Relaxed structures from a DFT study of gaseous SnBrI2; name: bromodiiodotin

They can include metastable forms and fragments. An ion may have rearranged or come apart. Learned potentials proposed many of the starting structures.

The neutral form of SnBrI2 (1 Br, 2 I and 1 Sn atoms, doublet), relaxed in ωB97X-D3(BJ):
4
pbc="F F F"
Sn -0.39 -0.095 0.557
Br 1.652 1.121 1.221
I -1.621 1.372 -1.269
I 0.359 -2.398 -0.509

The cation of SnBrI2 (1 Br, 2 I and 1 Sn atoms, charge +1, singlet), relaxed in ωB97X-D3(BJ):
4
pbc="F F F"
Sn 0.007 0.004 0.006
Br 1.838 1.161 0.975
I -1.959 1.367 -0.851
I 0.114 -2.532 -0.13

The anion of SnBrI2 (1 Br, 2 I and 1 Sn atoms, charge -1, singlet), relaxed in ωB97X-D3(BJ):
4
pbc="F F F"
Sn -0.589 -0.149 0.834
Br 1.669 1.092 1.133
I -1.5 1.346 -1.333
I 0.419 -2.289 -0.634
